Trigonal Ti3VAl2N2 from first principles

This crystal was built from Ti3VAl2N2 (P3m1; itself a constructed crystal) by rearranging the Ti and V atoms into a pattern of space group P-3m1.

Method
We optimised the atoms and lattice with plane-wave r2SCAN in VASP, keeping the symmetry. For comparison we relaxed it with the machine-learned potential MACE-MPA-0.

Computing times, on virtual CPUs of a shared Intel Xeon server
Method | k-points | One run
r2SCAN (VASP) | 13×13×1 | not given
r2SCAN (GPAW) | 13×13×1 | 10 min on 8 CPUs
TASK (VASP) | 13×13×1 | not given
rSCAN (VASP) | 13×13×1 | not given
MACE-MPA-0 | n/a | under 1 s on 1 CPU
PBEsol+DMFT (w2dynamics) | 14×14×1 | not given
One run is the wall time to compute the 16-atom cell from scratch, at fixed geometry with those k-points, plus any analysis of its bands, orbitals and charges, which differs between methods. DMFT's k-points and times are for primitive cells, which can have fewer atoms, and one run covers its bands and all the iterations of its loop.

The density of states is a broadened average over interpolated bands, and can be 20% or more from the value at the Fermi level itself. The k-mesh alone can make changes of about 3% in the density of states, so its trend here is hardly resolved.

Structure
Trigonal, P-3m1 (No. 164), with a = 2.945 Å, c = 27.014 Å
N 2c (0, 0, 0.2469), 1a (0, 0, 0), 1b (0, 0, 1/2)
Al 2d (2/3, 1/3, 0.1272), 2d (1/3, 2/3, 0.3730)
Ti 2d (2/3, 1/3, 0.4562), 2d (1/3, 2/3, 0.0439), 2d (2/3, 1/3, 0.2900)
V 2d (1/3, 2/3, 0.2058)

Stability
At 0 K, MACE-MPA-0 finds no imaginary vibration in a supercell of 64 atoms. In r2SCAN another ordering, of space group P-3m1, lies 4 meV/atom lower.

Properties
Method | Formation energy (eV/atom) | Volume per atom (Å³) | Bulk modulus (GPa) | Density of states within 0.4 eV of E_F (states/eV per atom)
r2SCAN | −1.200 | 12.68 | n/a | 0.48
MACE-MPA-0 | −1.079 | 12.82 | 173 | n/a

It has no band gap in r2SCAN, and the states at the Fermi level are mainly Ti d and V d. Dynamical mean-field theory (PBEsol+DMFT in w2dynamics; U = 4.6 eV and J = 0.57 eV on Ti d; U = 5.8 eV and J = 0.64 eV on V d; a static U of 6 eV on N p) describes the paramagnet at 600 K. Such results depend on U and J, and some true Mott insulators stay metals. The paramagnet is a Fermi liquid. It has a mass enhancement of 1.3 and no large unscreened d moment.